Relaxed surfaces of CsLaO2 (R-3m)

Miller indices refer to the conventional cell with roughly a = 3.8 Å, c = 20.6 Å. A slab's termination, or an adsorbate's site, needn't be the most stable one. Unless it was free, the lattice is the bulk crystal's, which may come from another functional.

A (10-14) slab (6 Cs, 6 La and 12 O atoms), relaxed in r2SCAN:
24
Lattice="3.7699 0 0 0 8.1565 0 0 0 30.7685" pbc="T T F"
Cs 1.885 2.852 8.148
O 0 5.503 8.445
La 1.885 6.946 8.63
O 0 0.446 8.8
O 1.885 7.184 10.922
La 0 0.658 11.218
Cs 0 4.608 11.217
O 1.885 2.179 11.512
O 0 0.769 13.703
La 1.885 2.335 14.016
Cs 1.885 6.42 13.967
O 0 3.91 14.316
O 1.885 2.504 16.453
La 0 4.079 16.752
Cs 0 8.15 16.802
O 1.885 5.645 17.066
O 0 4.235 19.257
Cs 1.885 1.806 19.552
La 1.885 5.756 19.551
O 0 7.386 19.847
O 1.885 5.968 21.969
La 0 7.624 22.139
O 1.885 0.911 22.324
Cs 0 3.562 22.62

A (0001) slab (4 Cs, 4 La and 8 O atoms), relaxed in r2SCAN:
16
Lattice="3.7699 0 0 0 6.5297 0 0 0 30.1754" pbc="T T F"
Cs 0 0.32 8.515
O 1.885 5.663 10.367
O 0 2.12 10.593
La 0 4.388 11.487
La 1.885 1.148 11.784
O 1.885 3.417 12.726
O 0 6.477 12.875
Cs 1.885 5.4 14.977
Cs 0 2.218 15.199
O 1.885 1.141 17.3
O 0 4.201 17.45
La 0 6.47 18.392
La 1.885 3.23 18.689
O 1.885 5.498 19.582
O 0 1.955 19.808
Cs 1.885 0.768 21.66

A (10-11) slab (10 Cs, 10 La and 20 O atoms), relaxed in r2SCAN:
40
Lattice="7.2329 0 0 1.9649 7.2793 0 0 0 32.5048" pbc="T T F"
Cs 3.009 7.017 7.487
O 2.974 1.029 9.019
O 3.976 4.909 9.062
La 4.471 2.699 9.888
La 5.667 6.276 9.962
O 5.441 0.555 10.744
O 6.359 4.067 10.768
Cs 0.911 1.718 11.115
Cs 1.949 5.336 11.173
O 3.789 2.881 12.081
O 4.847 6.501 12.112
La 4.641 0.711 13.052
La 5.617 4.329 13.055
O 6.373 2.183 13.934
O 7.355 5.827 13.922
Cs 1.965 3.372 14.564
Cs 2.958 7.016 14.558
O 3.811 0.925 15.354
O 4.789 4.563 15.364
La 5.581 2.398 16.252
La 6.564 6.038 16.252
O 6.373 0.234 17.141
O 7.352 3.871 17.15
Cs 1.965 1.425 17.94
Cs 2.937 5.06 17.946
O 4.79 2.614 18.571
O 5.773 6.249 18.583
La 5.546 0.468 19.449
La 6.522 4.085 19.453
O 7.374 1.915 20.424
O 8.281 5.575 20.393
Cs 3.945 6.74 21.332
Cs 3.018 3.078 21.39
O 4.804 0.729 21.736
O 5.722 4.241 21.761
La 7.461 5.8 22.543
La 6.692 2.097 22.617
O 9.152 7.167 23.443
O 8.189 3.767 23.486
Cs 2.886 5.059 25.018

A (10-17) slab (14 Cs, 14 La and 28 O atoms), relaxed in r2SCAN:
56
Lattice="7.5399 0 0 -1.885 10.2768 0 0 0 31.7194" pbc="T T F"
Cs 5.643 9.613 7.99
O -0.128 7.839 9.209
O 3.896 7.837 9.223
La 1.885 6.365 9.428
La 5.657 6.195 9.608
O 0.078 4.811 9.71
O 3.691 4.817 9.711
Cs 1.892 2.424 10.039
Cs 5.611 2.283 10.199
O -0.015 0.117 11.208
O 3.785 0.133 11.363
La 3.768 8.826 11.445
La 0.007 8.862 11.415
O 1.878 7.217 11.565
O 5.661 7.175 11.7
Cs 0.03 4.782 12.628
Cs 3.739 4.769 12.635
O 1.884 2.513 13.538
O 5.655 2.516 13.484
La 0.002 0.941 13.636
La 3.767 0.923 13.66
O -0.019 9.605 13.76
O 3.789 9.6 13.791
Cs 1.879 7.268 14.747
Cs 5.662 7.284 14.724
O 3.754 4.916 15.731
La 5.654 3.344 15.843
O 0.016 4.927 15.772
O -0.016 1.737 15.948
La 1.886 3.321 15.876
O 3.786 1.748 15.989
Cs -0.007 9.657 16.995
Cs 3.776 9.673 16.973
O 1.866 7.342 17.929
O 5.674 7.337 17.959
La -0.002 5.724 18.083
La 3.773 5.742 18.06
O 1.885 4.149 18.235
O 5.656 4.151 18.181
Cs -0.03 1.883 19.091
Cs 3.801 1.896 19.085
O -0.007 9.767 20.02
O 3.777 9.724 20.155
La 1.887 8.115 20.274
La 5.648 8.079 20.305
O 3.755 6.532 20.356
O 0.015 6.547 20.512
Cs 1.929 4.381 21.521
Cs 5.647 4.241 21.68
O 3.849 1.848 22.008
O -0.078 1.853 22.009
La 1.883 0.47 22.111
La 5.655 0.299 22.292
O 1.759 9.104 22.496
O 5.783 9.103 22.51
Cs 0.012 7.328 23.73
